Relaxed point defects in Na2CeMnO4 (I-4m2)

Each is one defect in a periodic cell, named by the atoms that it adds and removes. Nearby atoms may have rearranged, and its site needn't be the most stable one. Unless it was free, the lattice is the bulk crystal's, which may come from another functional.

One Mn vacancy (Ce12Mn11Na24O48, net moment 3 μB), relaxed in r2SCAN+U:
95
Lattice="-7.0115 -7.0115 4.687 -4.6743 4.6743 -9.374 0 0 -18.748" pbc="T T T"
O -7.034 1.95 -25.911
Na -2.35 2.352 -23.447
O -4.701 2.334 -23.159
O -9.352 -0.037 -21.314
O -4.704 0.38 -21.286
O -4.697 4.227 -21.269
Mn -4.712 2.323 -21.19
Mn -9.363 -2.357 -21.107
Na -7.029 0.001 -21.076
O -4.688 2.324 -19.196
O -9.386 -2.325 -18.952
Na -4.684 0.009 -18.788
Ce -7.023 -2.332 -18.748
Na -0.016 -0.01 -18.725
O -6.998 0.006 -18.586
O -2.364 -0.006 -18.484
O -7.007 -2.328 -16.608
O -6.988 2.356 -16.634
O -2.385 2.378 -16.63
Mn -7.022 -4.681 -16.416
Na -9.372 -2.321 -16.438
Na -4.686 -2.334 -16.393
Mn -6.998 0.01 -16.398
Mn -2.367 0.248 -16.366
Na -4.697 2.358 -16.362
O -9.229 -4.674 -16.249
O -9.112 0.011 -16.215
O -4.629 0.018 -16.224
O -0.085 -0.014 -16.193
O -7.045 -4.669 -14.212
O -6.992 0.003 -14.222
O -2.342 0.031 -14.239
Ce -4.712 -4.671 -14.081
Ce -9.35 -4.649 -14.125
Na -7.039 -2.318 -14.074
Na -2.366 -2.327 -14.098
Ce -4.714 0.004 -14.041
O -9.379 -2.347 -13.905
O -4.707 -2.342 -13.88
O -4.721 2.336 -13.859
Na -2.36 2.35 -13.879
O -9.35 -0.041 -11.907
O -4.725 -0.041 -11.883
Na -7.025 -4.654 -11.743
Mn -9.361 -2.316 -11.713
Mn -4.714 -2.319 -11.711
Na -7.04 -0.028 -11.739
Na -2.359 0.008 -11.713
Mn -4.732 2.337 -11.677
O -2.498 -2.348 -11.553
O -7.04 -2.321 -11.483
O -2.63 2.335 -11.492
O -9.351 -2.353 -9.531
O -4.724 -2.351 -9.524
Na -0.022 0 -9.494
O -4.777 2.336 -9.5
Ce -7.034 -6.916 -9.352
O -7.036 -4.679 -9.37
Ce -2.374 -2.339 -9.409
Na -4.686 0.003 -9.361
Na -4.692 -4.677 -9.299
Ce -7.034 -2.431 -9.325
Na -9.366 -0.028 -9.316
O -2.335 -0.012 -9.214
O -7.035 0 -9.053
O -7.023 -1.894 -7.172
Mn -7.035 0.01 -7.089
Mn -2.325 0.009 -7.05
Na -4.685 2.343 -7.054
Na -9.365 -2.351 -7.005
Na -4.686 -2.342 -7.047
O -4.542 0.008 -6.836
O -0.026 -0.014 -6.823
O -7.005 0.011 -5.088
O -2.367 -0.001 -4.851
Ce -4.777 -4.695 -4.771
Na -7.026 -2.34 -4.765
Ce -9.284 -4.676 -4.73
O -7.012 -4.676 -4.685
Na -2.369 -2.354 -4.671
Ce -4.666 -0.014 -4.719
Ce -0.021 -0.006 -4.668
O -9.36 -2.326 -4.51
O -4.696 -2.303 -4.433
O -9.377 -4.639 -2.542
O -0.048 0.01 -2.522
Na -2.372 -0.001 -2.353
Na -7.037 -4.693 -2.331
Mn -4.699 -2.589 -2.328
O -6.972 -2.325 -2.156
O -2.396 -2.354 -2.134
O -4.673 -2.35 -0.206
Ce -2.348 -2.321 0.027
O -7.025 -4.671 0.163
O -4.823 -4.676 2.524
